Relaxed point defects in Zr6ON2 (Pnnm)

Each is one defect in a periodic cell, named by the atoms that it adds and removes. Nearby atoms may have rearranged, and its site needn't be the most stable one. Unless it was free, the lattice is the bulk crystal's, which may come from another functional.

One interstitial He atom (HeN16O8Zr48), relaxed in r2SCAN with the lattice free:
73
Lattice="-0.0168 -11.3242 0 0.0084 5.6621 -9.8672 10.4036 -5.6467 0" pbc="T T T"
N 5.192 -8.479 -8.252
N 5.183 -2.847 -8.282
N 0.004 2.833 -8.253
Zr 9.079 -10.38 -8.187
N 10.382 -8.475 -8.248
Zr 1.313 -6.599 -8.186
Zr 6.514 -6.594 -8.195
Zr 9.087 -4.705 -8.192
Zr 1.316 -0.932 -8.201
Zr 6.52 -0.922 -8.178
Zr 3.885 0.967 -8.181
Zr 3.947 -4.793 -8.05
Zr 3.896 -1.91 -6.65
Zr 6.491 -9.414 -6.611
Zr 3.911 -7.578 -6.597
Zr 9.107 -7.543 -6.617
N 7.802 -5.645 -6.552
Zr 1.295 -3.77 -6.614
Zr 6.489 -3.759 -6.596
Zr 9.115 -1.883 -6.611
N 2.593 -0.004 -6.564
Zr 1.283 1.895 -6.608
N 7.789 -11.314 -6.548
N 2.604 -5.68 -6.52
Zr 3.83 -10.38 -4.967
Zr 9.039 -10.373 -4.934
O 2.585 -8.496 -4.928
O 7.796 -8.481 -4.935
Zr 1.343 -6.604 -4.926
Zr 6.544 -6.587 -4.941
Zr 3.838 -4.718 -4.9
Zr 9.047 -4.711 -4.933
O 2.594 -2.834 -4.939
O 7.804 -2.818 -4.932
Zr 1.351 -0.942 -4.941
Zr 6.552 -0.925 -4.926
Zr 9.099 -13.205 -3.25
N 7.794 -11.307 -3.315
Zr 1.287 -9.432 -3.253
Zr 6.481 -9.421 -3.271
Zr 9.107 -7.545 -3.256
N 2.584 -5.666 -3.303
N 7.798 -5.652 -3.319
Zr 1.275 -3.767 -3.259
Zr 6.5 -3.752 -3.256
Zr 3.919 -1.916 -3.27
N 2.613 -0.018 -3.347
Zr 3.887 -7.572 -3.217
Zr 3.939 -10.455 -1.817
Zr 6.506 -12.256 -1.672
Zr 9.079 -10.367 -1.675
Zr 1.308 -6.594 -1.666
Zr 6.512 -6.584 -1.69
Zr 3.877 -4.695 -1.686
Zr 9.088 -4.718 -1.68
Zr 1.321 -0.937 -1.681
N 10.373 -14.137 -1.619
N 5.174 -8.509 -1.586
N -0.004 -2.829 -1.614
N 5.2 -2.817 -1.615
Zr 3.932 -13.182 0
Zr 9.11 -13.193 0
O 5.166 -11.273 0
O 10.394 -11.312 0
He 3.318 -9.453 0
Zr 1.148 -9.425 0
Zr 6.491 -9.411 0
Zr 9.149 -7.539 0
Zr 4.015 -7.416 0
O 5.2 -5.617 0
O 10.388 -5.649 0
Zr 1.244 -3.761 0
Zr 6.453 -3.749 0
